Relaxed structures from a DFT study of interstitial H in amorphous In-Ga-Zn oxide (In:Ga:Zn = 10:1:1)

They can include metastable forms and reference structures, such as a clean host or a free molecule. Learned potentials proposed many of the starting structures, and made any amorphous part.

A periodic cell (Ga6HIn60O105Zn6, charge +1), relaxed in HSE06:
178
Lattice="13.4252 0 0 0 13.4252 0 0 0 13.4252" pbc="T T T"
O 6.984 5.814 0.032
O 11.384 12.53 0.057
O 5.78 0.358 0.236
O 12.577 3.911 0.27
In 0.524 2.322 0.554
O 1.89 0.4 0.674
O 9.996 1.527 0.727
O 0.767 6.207 0.722
In 9.076 5.996 0.768
O 2.984 9.201 0.779
In 2.577 7.143 0.996
In 3.941 13.184 1.155
In 6.095 2.286 1.294
O 0.977 11.064 1.449
In 7.265 12.785 1.44
O 3.882 5.522 1.528
O 10.993 6.428 1.454
H 8.95 2.964 1.579
O 4.124 1.96 1.732
In 3.03 3.67 1.718
O 10.495 9.608 1.748
O 9.215 3.879 1.795
In 5.874 5.968 1.762
In 12.429 10.491 1.75
In 11.125 0.218 1.899
In 12.833 5.186 1.933
In 5.671 9.896 2.024
O 13.003 1.276 2.119
O 1.071 3.637 2.26
O 5.527 12.006 2.3
O 7.386 1.242 2.498
O 9.017 12.436 2.534
O 6.223 4.032 2.598
In 0.937 13.055 2.587
O 8.032 6.258 2.693
O 5.684 7.759 2.733
In 2.326 9.972 2.708
O 2.87 12.187 2.812
O 7.534 9.643 2.892
O 12.316 12.236 2.897
O 2.326 7.722 3.005
In 11.17 7.796 2.998
O 12.793 9.047 3.194
In 9.356 10.489 3.336
Ga 7.65 7.913 3.545
In 8.102 4.324 3.553
O 12.724 6.416 3.615
O 4.284 9.873 3.642
O 11.969 3.806 3.672
O 10.62 0.913 3.941
O 1.712 1.098 3.949
In 0.251 2.56 3.932
In 8.581 0.604 4.008
O 9.525 8.366 4.138
Zn 5.244 4.084 4.317
In 3.968 7.833 4.338
O 3.532 3.361 4.51
In 0.649 7.889 4.465
In 4.098 11.97 4.465
Zn 10.787 2.733 4.743
O 1.719 9.676 4.689
O 8.781 2.815 4.884
O 4.55 5.839 4.92
O 10.213 11.437 4.937
O 4.656 0.598 4.95
Ga 3.135 1.628 4.998
In 11.719 12.83 5.014
O 0.869 4.143 5.194
O 6.887 4.588 5.336
In 12.536 5.212 5.345
O 7.176 7.621 5.304
O 0.202 12.319 5.301
In 2.649 5.016 5.618
O 2.316 7.106 5.692
O 12.608 1.421 5.818
O 7.945 13.274 5.773
O 5.419 11.465 5.969
O 8.08 10.008 6.136
O 13.152 7.004 6.188
O 2.718 12.129 6.199
In 1.055 10.678 6.329
Ga 7.817 3.393 6.434
O 11.155 4.005 6.404
O 4.653 8.166 6.379
In 8.984 8.201 6.384
In 6.146 9.576 6.419
In 6.05 0.246 6.458
In 5.956 6.31 6.458
O 10.523 6.875 6.487
O 2.254 1.712 6.64
In 9.063 11.683 6.673
In 0.906 0.181 6.783
O 12.75 9.622 6.933
O 6.719 2.165 7.23
Ga 11.956 8.004 7.236
In 12.18 2.547 7.534
O 10.868 12.414 7.483
In 2.763 7.857 7.578
O 8.589 4.496 7.659
O 2.72 5.021 7.71
In 3.917 11.359 7.737
In 10.46 5.414 7.939
O 0.1 4.086 7.963
O 7.086 7.479 7.953
O 10.253 9.146 7.997
O 2.362 9.856 7.952
Zn 12.024 10.976 8.115
O 0.425 11.999 8.067
O 5.706 4.931 8.201
O 5.239 13.011 8.223
In 1.899 3.017 8.256
O 5.647 10.151 8.421
O 8.313 12.05 8.619
O 0.274 1.515 8.742
O 10.729 1.722 8.819
O 12.186 7.003 8.82
O 3.751 2.42 8.959
In 5.873 2.884 9.043
In 0.478 5.657 9.136
In 7.562 5.719 9.113
O 4.121 7.312 9.211
Zn 6.515 11.813 9.206
In 9.862 13.255 9.165
O 1.465 7.479 9.329
In 3.918 5.218 9.426
O 10.98 4.324 9.63
O 9.416 6.599 9.613
In 5.945 8.441 9.617
O 3.112 12.038 9.586
In 1.304 11.061 9.717
In 3.995 0.463 9.757
In 9.666 8.754 9.917
O 12.638 10.294 9.969
In 9.513 2.888 10.159
O 7.624 3.796 10.174
O 5.832 1.259 10.296
O 2.001 4.46 10.316
In 12.474 1.372 10.426
In 13.112 8.272 10.453
O 8.749 0.907 10.747
O 7.704 9.064 10.709
O 11.336 13.002 10.668
O 6.498 6.482 10.787
O 4.775 4.039 10.925
In 2.999 8.05 10.892
In 10.974 5.892 11.016
O 13.135 6.079 11.133
O 4.657 9.278 11.165
O 1.475 9.418 11.24
O 6.25 11.822 11.152
O 11.145 7.972 11.302
O 2.982 1.081 11.441
Zn 3.135 3.015 11.439
O 10.93 2.249 11.609
O 9.92 10.385 11.636
O 0.849 12.015 11.726
In 12.082 11.38 11.801
In 6.887 0.701 11.893
In 6.545 4.48 11.904
In 7.906 10.782 12.048
O 0.213 1.395 12.103
Zn 7.457 7.5 12.076
Ga 4.991 10.799 12.157
Ga 1.624 0.199 12.256
In 1.219 5.258 12.336
O 2.816 6.653 12.335
In 10.057 0.316 12.397
O 9.795 4.941 12.469
O 6.98 2.716 12.909
O 3.603 11.715 12.941
O 8.241 12.7 12.948
In 1.819 10.526 13.025
O 2.167 3.52 13.121
In 10.574 8.938 13.133
O 12.498 9.801 13.134
O 8.833 7.874 13.287
In 10.684 3.312 13.401
O 6.308 10.247 13.421

A periodic cell (Ga6HIn60O105Zn6, charge +1), relaxed in r2SCAN:
178
Lattice="13.4252 0 0 0 13.4252 0 0 0 13.4252" pbc="T T T"
O 6.908 5.944 0.004
In 9.745 3.205 0.077
O 5.907 0.436 0.161
O 11.47 12.414 0.159
In 0.442 2.344 0.588
O 0.71 6.191 0.579
O 1.863 0.45 0.686
O 9.784 1.286 0.823
O 11.957 3.614 0.797
In 9.043 6.153 0.811
O 3.003 9.232 0.803
In 2.541 7.154 0.995
In 3.969 13.255 1.116
In 6.225 2.332 1.231
O 11.05 6.867 1.166
O 0.967 11.13 1.436
In 7.304 12.804 1.462
O 4.197 1.996 1.574
O 3.805 5.518 1.565
H 11.733 3.221 1.667
In 12.381 10.609 1.677
O 9.347 4.291 1.825
In 12.761 5.332 1.842
In 5.808 6.022 1.752
O 10.462 9.707 1.758
In 3 3.632 1.856
In 11.069 0.184 1.999
In 5.568 9.916 1.996
O 12.947 1.294 2.172
O 0.961 3.705 2.203
O 5.495 12.047 2.221
O 6.216 4.066 2.546
O 7.232 1.194 2.616
O 9.028 12.471 2.617
In 0.92 13.076 2.622
O 7.889 6.388 2.68
O 5.537 7.82 2.724
In 2.267 10.016 2.723
O 2.864 12.232 2.806
O 7.445 9.732 2.923
O 2.237 7.736 2.989
In 11.149 7.955 2.996
O 12.318 12.253 2.977
O 12.844 9.133 3.144
In 9.311 10.519 3.391
In 8.13 4.36 3.457
Ga 7.58 7.998 3.54
O 12.578 6.462 3.558
O 11.895 3.8 3.688
O 4.244 9.935 3.681
O 1.747 1.188 3.875
In 0.203 2.581 3.945
In 8.555 0.669 4.059
O 10.621 0.919 4.056
O 9.469 8.39 4.14
O 3.498 3.408 4.291
Zn 5.252 4.125 4.263
In 3.908 7.865 4.329
In 0.599 7.93 4.465
In 4.087 12.027 4.46
O 1.753 9.677 4.727
Zn 10.731 2.751 4.79
O 8.74 2.823 4.857
O 4.514 5.842 4.911
O 4.668 0.658 4.953
Ga 3.154 1.693 4.95
O 10.294 11.372 4.982
O 0.837 4.233 5.095
In 11.757 12.826 5.099
O 6.884 4.627 5.292
In 12.453 5.233 5.305
O 7.075 7.699 5.284
O 0.29 12.35 5.268
In 2.622 5.031 5.6
O 2.27 7.123 5.677
O 7.981 13.27 5.833
O 12.698 1.413 5.856
O 5.43 11.52 5.96
O 13.103 7.015 6.149
O 8.091 10.01 6.107
In 6.128 9.594 6.304
O 2.753 12.194 6.253
Ga 7.793 3.418 6.398
O 11.149 3.963 6.424
In 5.928 6.312 6.444
O 4.619 8.176 6.384
In 8.926 8.164 6.426
In 1.086 10.704 6.351
In 6.059 0.247 6.476
O 10.496 6.846 6.457
O 2.276 1.823 6.591
In 9.108 11.658 6.68
In 0.987 0.212 6.786
O 12.777 9.618 6.918
O 6.726 2.171 7.223
Ga 11.917 8.02 7.224
O 10.94 12.422 7.472
In 12.217 2.535 7.566
O 8.613 4.472 7.638
In 2.768 7.854 7.568
O 2.748 5.065 7.704
In 3.962 11.36 7.769
O 0.148 4.095 7.877
O 7.155 7.449 7.902
In 10.494 5.398 7.953
O 10.289 9.118 7.988
O 2.381 9.867 7.977
Zn 12.055 10.958 8.112
O 0.44 12.025 8.07
O 5.73 4.911 8.193
In 1.94 3.026 8.311
O 5.332 12.999 8.297
O 5.689 10.122 8.361
O 8.405 11.92 8.656
O 0.31 1.554 8.823
O 12.2 6.978 8.784
O 10.786 1.663 8.888
O 3.814 2.397 8.944
In 5.916 2.849 9.062
In 0.501 5.66 9.068
In 7.604 5.691 9.086
O 4.154 7.31 9.188
Zn 6.598 11.699 9.189
In 9.93 13.164 9.206
O 1.483 7.48 9.346
In 3.988 5.21 9.444
O 11.02 4.235 9.629
O 9.467 6.562 9.595
In 5.992 8.419 9.569
O 3.157 12.018 9.628
In 1.314 11.078 9.73
In 4.028 0.452 9.804
In 9.739 8.733 9.95
O 12.65 10.26 9.945
In 9.499 2.819 10.181
O 7.635 3.757 10.156
O 2.079 4.436 10.278
O 5.808 1.322 10.456
In 12.403 1.454 10.487
In 13.141 8.236 10.466
O 8.768 0.775 10.741
O 6.506 6.458 10.73
O 7.737 9.021 10.671
O 11.38 12.989 10.747
In 3.04 8.088 10.862
O 4.814 4.032 11.013
In 10.983 5.788 11.044
O 13.166 5.97 11.096
O 4.701 9.299 11.11
O 6.341 11.739 11.144
O 1.498 9.43 11.243
O 11.206 7.87 11.317
O 2.933 1.09 11.441
Zn 3.217 2.988 11.538
O 10.028 10.277 11.63
O 0.84 12.036 11.728
In 6.953 0.337 11.776
O 10.781 2.268 11.775
In 12.073 11.283 11.811
In 6.639 4.494 11.925
Zn 7.418 7.469 12.07
Ga 5.017 10.788 12.144
O 0.149 1.451 12.152
In 1.37 5.264 12.222
In 8.008 10.532 12.198
Ga 1.567 0.235 12.275
O 2.896 6.694 12.337
O 9.622 5.042 12.438
In 10.105 0.205 12.464
O 3.646 11.749 12.92
In 1.831 10.556 13.029
O 8.317 12.491 12.991
O 7.468 2.918 13.061
O 2.114 3.508 13.136
O 12.597 9.716 13.129
In 10.73 8.703 13.234
O 8.739 8.063 13.277
O 6.273 10.168 13.417

A periodic cell (Ga6HIn60O105Zn6, charge +1), relaxed in HSE06:
178
Lattice="13.4252 0 0 0 13.4252 0 0 0 13.4252" pbc="T T T"
O 6.901 5.957 0.018
In 9.732 3.209 0.114
O 5.929 0.481 0.155
O 11.454 12.432 0.164
In 0.365 2.422 0.503
O 0.779 6.253 0.473
O 1.959 0.454 0.649
O 9.802 1.293 0.84
In 9.041 6.148 0.798
O 3.021 9.245 0.794
O 11.96 3.705 0.878
In 2.605 7.19 0.95
In 4.017 13.236 1.088
In 6.263 2.361 1.247
O 11.053 6.903 1.152
In 3.036 3.676 1.421
O 3.865 5.538 1.438
O 1.002 11.131 1.422
O 4.233 2.06 1.526
In 7.315 12.823 1.461
In 12.747 5.532 1.664
In 12.422 10.602 1.704
H 11.75 3.391 1.787
O 9.343 4.314 1.838
In 5.856 6.005 1.803
O 10.488 9.727 1.775
In 11.155 0.208 1.962
O 1.071 3.757 2.034
In 5.602 9.887 1.989
O 13.029 1.311 2.085
O 5.524 12.002 2.108
In 1.008 13.135 2.548
O 7.226 1.195 2.623
O 6.237 4.063 2.612
O 9.012 12.471 2.609
O 7.922 6.389 2.7
O 5.539 7.812 2.705
In 2.287 10.023 2.714
O 2.91 12.256 2.795
O 7.455 9.717 2.939
O 2.268 7.727 2.961
In 11.141 7.963 3.01
O 12.424 12.283 2.961
O 12.855 9.077 3.097
In 9.311 10.539 3.365
In 8.175 4.356 3.501
O 12.556 6.418 3.49
Ga 7.649 7.997 3.569
O 11.955 3.671 3.746
O 4.242 9.919 3.653
In 0.371 2.72 3.75
O 1.741 1.219 3.921
In 8.595 0.698 4.023
O 10.65 0.871 3.959
O 9.493 8.426 4.14
Zn 5.26 4.025 4.324
In 3.941 7.843 4.296
In 0.629 7.916 4.427
In 4.068 11.971 4.497
O 1.653 9.719 4.675
Zn 10.896 2.589 4.944
O 8.833 2.819 4.887
O 3.649 3.297 4.917
O 4.565 5.843 4.851
O 4.599 0.574 5.032
O 0.925 4.287 5.011
O 10.261 11.386 4.98
In 11.725 12.806 5.036
Ga 3.068 1.575 5.174
In 12.5 5.184 5.238
O 6.944 4.615 5.306
O 7.121 7.722 5.304
O 0.214 12.451 5.452
In 2.691 5.05 5.634
O 2.303 7.142 5.666
O 7.994 13.315 5.786
O 5.52 11.512 5.906
O 12.287 1.392 6.127
O 13.085 6.995 6.052
O 8.098 10.025 6.216
O 2.797 11.997 6.194
O 4.653 8.162 6.349
In 6.134 9.601 6.29
Ga 7.839 3.394 6.41
In 5.973 6.303 6.399
In 1.069 10.748 6.351
In 6.079 0.22 6.458
O 11.168 4.089 6.454
O 10.476 6.928 6.473
In 8.924 8.214 6.515
In 9.077 11.721 6.678
O 2.096 1.602 6.761
O 12.785 9.604 6.905
In 0.536 0.296 7.066
O 6.749 2.158 7.232
Ga 11.953 8.003 7.175
In 2.802 7.883 7.541
O 10.872 12.334 7.592
O 8.62 4.468 7.664
O 2.709 5.103 7.723
In 12.05 2.696 7.759
In 3.938 11.323 7.762
O 0.173 4.082 7.862
In 10.466 5.467 7.942
O 7.169 7.427 7.91
O 2.353 9.844 7.999
O 10.318 9.136 8.079
O 5.737 4.908 8.169
Zn 11.98 10.846 8.158
O 0.382 11.967 8.163
O 5.276 12.981 8.248
In 1.924 3.023 8.282
O 5.658 10.099 8.347
O 8.287 12.057 8.608
O 12.229 6.962 8.731
O 0.169 1.592 8.907
O 10.676 1.646 8.976
O 3.79 2.425 8.954
In 5.916 2.839 9.048
In 0.543 5.68 8.991
In 7.598 5.675 9.092
O 4.162 7.317 9.159
Zn 6.531 11.69 9.177
O 1.487 7.49 9.341
In 9.864 13.147 9.252
In 4.008 5.228 9.398
In 6.007 8.407 9.549
O 11.008 4.213 9.58
O 9.471 6.541 9.61
O 3.141 12 9.608
In 3.995 0.437 9.733
In 1.314 11.044 9.758
In 9.744 8.704 9.999
O 12.644 10.219 10.005
In 9.461 2.825 10.241
O 7.617 3.753 10.175
O 2.095 4.459 10.223
O 5.778 1.284 10.41
In 13.133 8.21 10.437
In 12.318 1.401 10.557
O 6.52 6.455 10.732
O 7.737 9.008 10.674
O 8.733 0.773 10.825
In 3.044 8.109 10.815
O 11.309 12.959 10.797
O 4.822 4.049 10.966
In 10.996 5.762 11.021
O 13.167 5.953 11.029
O 4.713 9.276 11.076
O 6.338 11.706 11.148
O 2.878 1.081 11.341
Zn 3.193 2.973 11.335
O 11.221 7.838 11.332
O 1.511 9.425 11.261
O 10.012 10.252 11.66
O 0.842 12.03 11.745
In 6.898 0.295 11.752
O 10.759 2.28 11.812
In 12.071 11.278 11.835
In 6.608 4.527 11.924
In 1.411 5.333 12.109
Zn 7.356 7.507 12.116
Ga 5.029 10.732 12.144
O 0.121 1.411 12.17
In 7.998 10.517 12.197
Ga 1.575 0.236 12.266
O 2.941 6.718 12.285
In 10.044 0.182 12.505
O 9.691 5.029 12.457
O 2.059 3.515 12.946
O 3.681 11.727 12.896
In 1.863 10.568 13.023
O 8.278 12.458 13.001
O 7.466 3.012 13.102
In 10.722 8.724 13.237
O 12.569 9.736 13.162
O 8.761 8.034 13.278
O 6.279 10.044 13.381

A periodic cell (Ga6HIn60O105Zn6, charge -1), relaxed in r2SCAN:
178
Lattice="13.4252 0 0 0 13.4252 0 0 0 13.4252" pbc="T T T"
O 11.422 12.466 0.137
O 5.799 0.302 0.224
In 10.432 3.32 0.224
O 12.404 3.936 0.351
In 0.411 2.362 0.554
O 1.848 0.434 0.693
O 9.898 1.424 0.831
In 9.039 6.094 0.763
O 0.922 6.258 0.775
O 2.936 9.295 0.785
O 11.017 6.889 1.116
In 2.855 7.171 1.075
In 3.918 13.186 1.157
In 6.154 2.236 1.285
O 3.884 5.328 1.539
O 0.926 11.135 1.466
In 7.237 12.696 1.464
O 4.163 1.868 1.737
In 5.847 5.952 1.723
In 12.371 10.572 1.723
O 9.425 4.304 1.824
O 10.453 9.696 1.781
In 2.999 3.533 1.869
In 12.92 5.239 1.884
In 11.064 0.184 1.998
In 5.555 9.828 1.953
O 12.94 1.282 2.149
O 4.996 7.782 2.064
O 0.998 3.631 2.281
O 5.464 11.959 2.332
O 6.274 3.983 2.545
O 7.238 1.104 2.614
O 8.999 12.415 2.599
In 0.892 13.064 2.6
O 7.807 6.366 2.686
O 7.494 9.574 2.745
In 2.282 9.99 2.731
O 2.833 12.196 2.822
O 2.314 7.735 3.026
In 11.17 7.886 2.955
O 12.28 12.236 2.995
O 12.838 9.073 3.147
In 8.172 4.309 3.441
In 9.275 10.48 3.397
O 12.604 6.414 3.569
Ga 7.741 7.966 3.625
O 11.92 3.779 3.737
O 4.261 9.885 3.7
O 1.716 1.112 3.926
In 0.197 2.53 3.968
In 8.532 0.58 4.084
O 10.592 0.863 4.061
Zn 5.258 4.057 4.244
O 9.514 8.323 4.154
O 3.502 3.356 4.334
In 4.051 7.83 4.332
In 0.683 7.868 4.407
In 4.142 11.995 4.412
O 1.67 9.698 4.709
Zn 10.752 2.699 4.792
O 6.33 7.906 4.78
O 4.681 0.627 4.949
O 8.765 2.78 4.864
O 4.543 5.78 4.895
Ga 3.15 1.638 4.962
O 10.25 11.282 5.017
In 11.672 12.776 5.142
O 0.866 4.151 5.183
O 6.89 4.567 5.253
In 12.493 5.19 5.325
O 0.198 12.325 5.335
In 2.648 5.035 5.597
O 2.366 7.127 5.646
H 8.212 6.612 5.846
O 8.002 13.13 5.848
O 12.641 1.424 5.859
O 8.047 9.838 5.948
O 5.425 11.503 5.954
O 13.329 6.91 6.156
O 2.72 12.17 6.221
In 6.045 6.355 6.334
In 6.063 9.565 6.285
Ga 7.822 3.416 6.396
O 11.14 3.981 6.443
In 1.06 10.689 6.362
In 6.097 0.214 6.458
O 2.27 1.77 6.601
O 10.733 6.921 6.562
O 4.585 8.131 6.55
In 8.991 8.089 6.594
In 0.946 0.195 6.802
In 9.099 11.407 6.782
O 12.738 9.599 6.978
O 6.751 2.155 7.194
Ga 12.201 7.899 7.211
O 10.885 12.407 7.476
In 12.205 2.549 7.575
In 2.757 7.827 7.594
O 8.616 4.462 7.664
O 2.727 5.059 7.72
In 3.925 11.362 7.745
O 7.073 7.523 7.908
O 0.114 4.107 7.978
In 10.487 5.404 7.968
O 9.978 9.396 8.033
O 2.342 9.862 7.986
O 0.4 12.004 8.093
O 5.737 4.921 8.166
Zn 12.012 10.965 8.162
O 5.25 13.026 8.234
In 1.926 3.035 8.261
O 5.678 10.188 8.364
O 8.325 12.006 8.656
O 0.315 1.518 8.774
O 10.78 1.725 8.909
O 3.787 2.429 8.922
O 12.261 7.024 8.859
In 5.915 2.877 9.014
In 7.569 5.728 9.075
In 0.529 5.64 9.209
Zn 6.518 11.809 9.208
In 9.856 13.257 9.167
O 4.134 7.317 9.266
In 3.983 5.225 9.438
O 1.493 7.483 9.368
O 9.444 6.624 9.553
In 5.935 8.476 9.564
O 3.124 12.046 9.61
O 11.029 4.309 9.671
In 1.301 11.069 9.739
In 4.008 0.483 9.768
In 9.667 8.801 9.982
O 12.606 10.27 9.976
O 7.643 3.798 10.159
O 5.848 1.282 10.309
In 9.533 2.903 10.29
O 2.057 4.476 10.356
In 12.439 1.391 10.465
In 13.132 8.263 10.52
O 6.479 6.473 10.731
O 7.665 9.076 10.705
O 11.32 12.989 10.706
O 8.765 0.886 10.76
In 3.036 8.086 10.924
O 4.787 4.01 10.955
In 11.002 5.845 11.089
O 4.663 9.371 11.13
O 6.28 11.877 11.145
O 13.189 6.077 11.21
O 1.471 9.426 11.248
O 11.146 7.923 11.318
O 2.975 1.1 11.45
Zn 3.152 3.024 11.514
O 9.956 10.319 11.67
O 0.813 12.038 11.721
O 10.906 2.258 11.768
In 12.015 11.32 11.821
In 6.913 0.623 11.881
In 6.585 4.434 11.908
Zn 7.394 7.471 12.049
O 0.205 1.415 12.11
In 7.929 10.716 12.103
Ga 4.971 10.895 12.131
Ga 1.617 0.212 12.277
O 9.698 4.927 12.433
In 1.358 5.314 12.393
O 2.979 6.679 12.381
In 10.081 0.298 12.465
O 7.07 2.658 12.899
O 3.551 11.785 12.9
In 1.749 10.554 13.041
O 8.284 12.637 12.983
O 12.544 9.748 13.133
O 2.135 3.49 13.168
In 10.652 8.737 13.249
O 8.709 7.979 13.264
O 6.965 5.816 13.407
O 6.269 10.367 13.418

A periodic cell (Ga6HIn60O105Zn6, charge -1), relaxed in HSE06:
178
Lattice="13.4252 0 0 0 13.4252 0 0 0 13.4252" pbc="T T T"
O 6.964 5.801 0.002
O 11.405 12.482 0.136
O 5.803 0.327 0.241
In 10.397 3.306 0.249
O 12.342 3.991 0.334
In 0.344 2.455 0.447
O 0.987 6.349 0.623
O 1.933 0.432 0.663
In 9.046 6.066 0.76
O 2.969 9.317 0.804
O 9.908 1.413 0.858
In 2.924 7.21 1.048
O 11.059 6.863 1.128
In 3.949 13.17 1.148
In 6.17 2.262 1.304
O 3.929 5.339 1.42
In 3.013 3.557 1.479
O 0.96 11.135 1.455
In 7.235 12.717 1.485
O 4.171 1.931 1.71
In 12.904 5.462 1.662
O 9.395 4.293 1.825
In 5.88 5.93 1.767
O 10.491 9.693 1.79
In 12.42 10.55 1.755
In 5.574 9.804 1.942
In 11.16 0.206 1.964
O 13.015 1.318 2.044
O 1.063 3.742 2.084
O 5.02 7.76 2.054
O 5.476 11.924 2.27
In 0.97 13.12 2.534
O 7.231 1.119 2.623
O 6.279 3.977 2.607
O 8.965 12.403 2.607
O 7.835 6.35 2.706
O 7.504 9.558 2.73
In 2.301 10.005 2.741
O 2.869 12.218 2.82
O 2.341 7.72 3.013
In 11.162 7.865 2.981
O 12.386 12.262 2.974
O 12.843 9.006 3.103
In 9.279 10.477 3.355
In 8.203 4.288 3.482
O 12.601 6.35 3.492
Ga 7.772 7.962 3.628
In 0.336 2.682 3.745
O 4.264 9.866 3.684
O 11.947 3.639 3.837
O 1.714 1.186 3.909
In 8.582 0.617 4.038
O 10.634 0.808 3.976
O 9.525 8.347 4.129
Zn 5.268 3.977 4.318
In 4.073 7.822 4.319
In 0.704 7.848 4.373
In 4.17 11.954 4.427
O 1.558 9.725 4.659
O 4.598 5.803 4.838
O 6.359 7.948 4.771
O 8.851 2.778 4.904
O 3.647 3.27 4.916
O 4.611 0.57 5.01
Zn 10.885 2.531 4.982
O 10.223 11.295 4.99
Ga 3.06 1.543 5.142
O 0.959 4.194 5.085
In 11.658 12.742 5.083
O 6.947 4.556 5.266
In 12.542 5.125 5.261
O 0.165 12.443 5.471
In 2.723 5.061 5.623
O 2.38 7.146 5.664
O 8.03 13.242 5.817
H 8.192 6.683 5.908
O 5.603 11.539 5.855
O 13.274 6.893 6.05
O 8.075 9.857 6.053
O 2.838 11.918 6.12
O 12.233 1.394 6.168
In 6.07 9.599 6.247
In 6.119 6.375 6.287
In 6.103 0.215 6.437
Ga 7.859 3.401 6.418
In 1.062 10.749 6.351
O 11.168 4.118 6.504
O 4.622 8.141 6.524
O 10.678 7.024 6.595
O 2.08 1.545 6.731
In 9.037 11.54 6.723
In 8.97 8.159 6.756
O 12.768 9.59 6.961
In 0.476 0.294 7.078
O 6.757 2.156 7.211
Ga 12.221 7.896 7.16
In 2.797 7.885 7.576
O 10.827 12.328 7.557
O 8.624 4.472 7.687
O 2.721 5.06 7.727
In 12.039 2.721 7.794
In 3.91 11.33 7.756
O 0.164 4.098 7.956
In 10.46 5.489 7.971
O 7.091 7.52 7.959
O 2.307 9.86 8.016
In 1.933 3.029 8.179
O 5.752 4.92 8.151
O 10.032 9.394 8.186
Zn 11.903 10.825 8.193
O 0.342 11.955 8.162
O 5.206 13.014 8.19
O 5.657 10.189 8.337
O 8.238 12.098 8.591
O 12.305 7.004 8.805
O 0.165 1.568 8.882
O 3.747 2.428 8.926
O 10.661 1.699 8.998
In 5.9 2.873 9.013
In 0.584 5.659 9.137
In 7.563 5.709 9.092
O 4.155 7.343 9.235
Zn 6.473 11.822 9.203
In 9.806 13.221 9.203
In 4.016 5.264 9.39
O 1.515 7.498 9.355
O 11.024 4.276 9.627
O 9.449 6.595 9.599
In 5.955 8.492 9.552
O 3.095 12.034 9.589
In 3.976 0.461 9.714
In 1.284 11.041 9.758
O 12.596 10.227 10.029
In 9.674 8.758 10.081
O 7.629 3.784 10.178
O 5.805 1.26 10.29
In 9.492 2.893 10.338
O 2.103 4.552 10.313
In 12.349 1.33 10.544
In 13.134 8.232 10.49
O 6.489 6.45 10.749
O 7.66 9.056 10.741
O 8.722 0.863 10.831
O 11.25 12.945 10.753
O 4.802 4.015 10.883
In 3.048 8.121 10.876
In 11.033 5.795 11.081
O 13.21 6.054 11.145
O 4.665 9.388 11.075
O 6.288 11.864 11.151
Zn 3.136 3.003 11.312
O 1.473 9.414 11.269
O 2.922 1.088 11.369
O 11.178 7.87 11.351
O 9.94 10.279 11.732
O 0.815 12.023 11.737
O 10.863 2.245 11.806
In 6.861 0.624 11.88
In 6.55 4.455 11.903
In 12.011 11.302 11.852
O 0.172 1.365 12.134
Zn 7.365 7.473 12.091
In 7.917 10.705 12.125
Ga 4.983 10.868 12.121
Ga 1.62 0.203 12.272
In 1.462 5.401 12.262
O 3.075 6.733 12.341
O 9.725 4.909 12.432
In 10.017 0.269 12.506
O 7.007 2.681 12.896
O 3.579 11.771 12.884
O 2.091 3.503 12.975
In 1.785 10.556 13.042
O 8.241 12.609 13.013
O 12.528 9.757 13.171
O 8.756 7.922 13.268
In 10.671 8.727 13.27
O 6.259 10.264 13.381
